Relaxed crystal structures

YThV2Si2 (P4mm), relaxed in r2SCAN:
{"group": "P4mm", "cell": {"a": 3.895, "c": 7.879}, "sites": [["V", "2c", 0.5, 0, 0], ["Y", "1a", 0, 0, 0.6611], ["Si", "1a", 0, 0, 0.2029], ["Th", "1b", 0.5, 0.5, 0.3486], ["Si", "1b", 0.5, 0.5, 0.7891]]}

YZrV2Si2 (P4mm), relaxed in r2SCAN:
{"group": "P4mm", "cell": {"a": 3.768, "c": 7.451}, "sites": [["V", "2c", 0.5, 0, 0], ["Y", "1a", 0, 0, 0.6316], ["Si", "1a", 0, 0, 0.2308], ["Zr", "1b", 0.5, 0.5, 0.3326], ["Si", "1b", 0.5, 0.5, 0.772]]}

ThV2Si2 (I4/mmm), relaxed in r2SCAN:
{"group": "I4/mmm", "cell": {"a": 4.017, "c": 11.075}, "sites": [["Th", "2a", 0, 0, 0], ["V", "4d", 0, 0.5, 0.25], ["Si", "4e", 0, 0, 0.387]]}

ScZrV2Ge2 (P4mm), relaxed in r2SCAN:
{"group": "P4mm", "cell": {"a": 3.76, "c": 7.265}, "sites": [["V", "2c", 0.5, 0, 0], ["Sc", "1a", 0, 0, 0.6427], ["Ge", "1a", 0, 0, 0.2518], ["Zr", "1b", 0.5, 0.5, 0.354], ["Ge", "1b", 0.5, 0.5, 0.7498]]}

ScZrV2Si2 (P4mm), relaxed in r2SCAN:
{"group": "P4mm", "cell": {"a": 3.708, "c": 7.185}, "sites": [["V", "2c", 0.5, 0, 0], ["Sc", "1a", 0, 0, 0.6413], ["Si", "1a", 0, 0, 0.2456], ["Zr", "1b", 0.5, 0.5, 0.3519], ["Si", "1b", 0.5, 0.5, 0.7552]]}

ScHfV2Si2 (P4mm), relaxed in r2SCAN:
{"group": "P4mm", "cell": {"a": 3.684, "c": 7.132}, "sites": [["V", "2c", 0.5, 0, 0], ["Sc", "1a", 0, 0, 0.6395], ["Si", "1a", 0, 0, 0.2468], ["Hf", "1b", 0.5, 0.5, 0.3495], ["Si", "1b", 0.5, 0.5, 0.7534]]}

ScTiV2Ge2 (P4mm), relaxed in r2SCAN:
{"group": "P4mm", "cell": {"a": 3.67, "c": 7.123}, "sites": [["V", "2c", 0.5, 0, 0], ["Sc", "1a", 0, 0, 0.6364], ["Ge", "1a", 0, 0, 0.2562], ["Ti", "1b", 0.5, 0.5, 0.3432], ["Ge", "1b", 0.5, 0.5, 0.7435]]}

ScHfV2Si2 (I4mm), relaxed in r2SCAN:
{"group": "I4mm", "cell": {"a": 3.698, "c": 14.274}, "sites": [["V", "4b", 0, 0.5, 0], ["Sc", "2a", 0, 0, 0.323], ["Si", "2a", 0, 0, 0.1276], ["Hf", "2a", 0, 0, 0.6742], ["Si", "2a", 0, 0, 0.8731]]}

ScHfV2Si2 (P-3m1), relaxed in r2SCAN:
{"group": "P-3m1", "cell": {"a": 4.347, "c": 6.073}, "sites": [["Sc", "1a", 0, 0, 0], ["Hf", "1b", 0, 0, 0.5], ["V", "2d", "1/3", "2/3", 0.3153], ["Si", "2d", "1/3", "2/3", 0.7567]]}
